Relaxed surfaces of Sr3Al3TaSi2O14 (P321)

Miller indices refer to the conventional cell with roughly a = 8.2 Å, c = 5.0 Å. A slab's termination, or an adsorbate's site, needn't be the most stable one. Unless it was free, the lattice is the bulk crystal's, which may come from another functional.

A (10-10) slab (6 Al, 28 O, 4 Si, 6 Sr and 2 Ta atoms), relaxed in r2SCAN:
46
Lattice="5.0066 0 0 0 8.2349 0 0 0 30.0727" pbc="T T F"
O 2.953 7.296 7.87
Sr 0.019 6.338 8.467
Si 2.607 8.167 9.163
O 3.261 1.424 9.311
O 1.043 8.181 9.498
O 3.778 4.236 9.814
Al 2.799 2.803 10.206
O 3.384 7.361 10.444
O 1.106 2.8 10.645
O 1.161 5.577 10.662
Ta 0.014 4.255 11.337
Sr 0.02 0.641 11.506
Al 2.517 6.319 11.528
O 3.542 2.704 11.903
O 3.741 5.383 12.366
O 1.678 7.265 12.779
O 1.027 4.078 13.032
Al 2.436 3.06 13.259
O 1.703 1.486 13.682
O 3.94 0.006 13.909
Si 2.344 8.228 13.929
Sr 0.001 5.858 14.474
O 3.3 3.563 14.725
O 1.707 7.68 15.348
Sr 5.005 1.74 15.598
Si 2.663 4.11 16.144
O 1.067 4.124 16.164
O 3.304 5.603 16.391
Al 2.57 7.178 16.814
O 3.98 8.195 17.041
O 3.328 3.147 17.293
O 1.265 1.265 17.706
O 1.464 6.821 18.169
Al 2.489 2.202 18.545
Sr 4.987 4.759 18.566
Ta 4.993 0.138 18.735
O 3.846 1.46 19.41
O 3.901 6.918 19.427
O 1.622 3.243 19.629
Al 2.208 6.92 19.867
O 1.229 0.118 20.259
O 3.964 4.063 20.575
O 1.745 5.542 20.762
Si 2.4 4.05 20.909
Sr 4.988 2.221 21.606
O 2.053 3.178 22.202

A (11-21) slab (12 Al, 56 O, 8 Si, 12 Sr and 4 Ta atoms), relaxed in r2SCAN with the first 37 atoms held:
92
Lattice="9.6374 0 0 -0.9174 9.5936 0 0 0 28.1519" pbc="T T F"
O 8.329 4.166 11.748
Si 3.976 0.84 11.895
Sr 7.22 1.86 12.037
O 0.468 2.264 12.006
Sr 1.164 7.365 12.037
O 5.758 5.24 12.054
Al 7.41 5.416 12.624
O 8.394 6.87 12.589
Al 4.686 7.892 12.624
O 1.138 4.786 12.726
O 5.096 0.001 12.756
Sr 3.702 4.073 12.924
O 3.034 1.588 13.014
O -0.014 9.317 13.106
Al 1.291 1.421 13.341
O 3.354 6.938 13.322
Ta 7.803 8.584 13.393
O 6.04 7.74 13.732
O 8.186 0.768 14.092
O 5.748 2.789 14.06
O 7.411 4.907 14.33
O 1.011 2.382 14.784
Si 2.909 6.735 14.891
O 1.292 7.028 14.928
Si 6.577 3.702 15.075
Sr 4.683 0.633 15.218
Sr 0.184 4.722 15.218
O 3.069 5.126 15.186
O 8.359 8.101 15.234
O 2.275 0.138 15.769
Al 8.204 1.16 15.804
Al 0.374 8.277 15.804
O 7.697 2.862 15.936
O 3.739 7.647 15.906
Sr 6.303 6.935 16.104
O 5.635 4.45 16.194
O 3.504 2.585 16.286
O -0.441 6.505 7.842
O 1.202 8.81 8.098
O 5.501 1.391 8.546
O 3.941 5.94 8.704
Si 0.414 7.521 8.702
Si 7.018 0.992 8.78
Sr 8.212 4.675 8.927
Sr 3.404 8.347 8.888
O 6.356 9.039 8.872
O 3.009 3.175 8.974
O 8.171 1.985 9.12
Al 4.633 2.766 9.441
Sr 1.334 1.167 9.481
O 5.83 4.033 9.478
Al 2.414 4.917 9.494
O 1.553 6.621 9.57
O 6.908 6.508 9.892
O -0.532 8.298 9.881
O 0.79 4.099 10.109
Al 7.377 8.166 10.116
Ta 5.114 5.746 10.199
O 3.427 4.994 10.926
O 4.668 7.575 10.916
O 2.205 9.546 10.88
O 4.784 2.036 11.106
O 7.123 9.138 11.607
Si 0.337 3.881 11.662
O 6.926 0.126 16.483
Al 3.909 4.313 16.484
Ta 1.54 1.844 16.567
O 9.52 1.005 16.957
O 1.167 3.622 17.296
O 0.286 7.837 17.541
O 3.638 5.449 17.809
O 7.807 6.074 17.901
O 4.872 0.4 17.984
Si 6.484 0.019 18.061
Al 3.923 1.877 18.151
Sr 2.77 7.758 18.24
O 2.293 1.292 18.355
O 5.675 8.005 18.447
Si -0.491 6.82 18.547
Sr 7.233 3.483 18.637
O 4.798 3.186 18.784
O 7.299 0.977 19.013
O 0.612 5.79 19.041
Al 0.985 4.052 19.092
Al 6.738 6.846 19.254
Sr 0.004 0.738 19.485
O -0.286 3.042 19.617
Ta 4.006 5.007 19.604
O 8.286 7.654 19.701
O 5.969 5.427 19.878
O 2.497 3.947 20
O 3.475 6.625 20.203
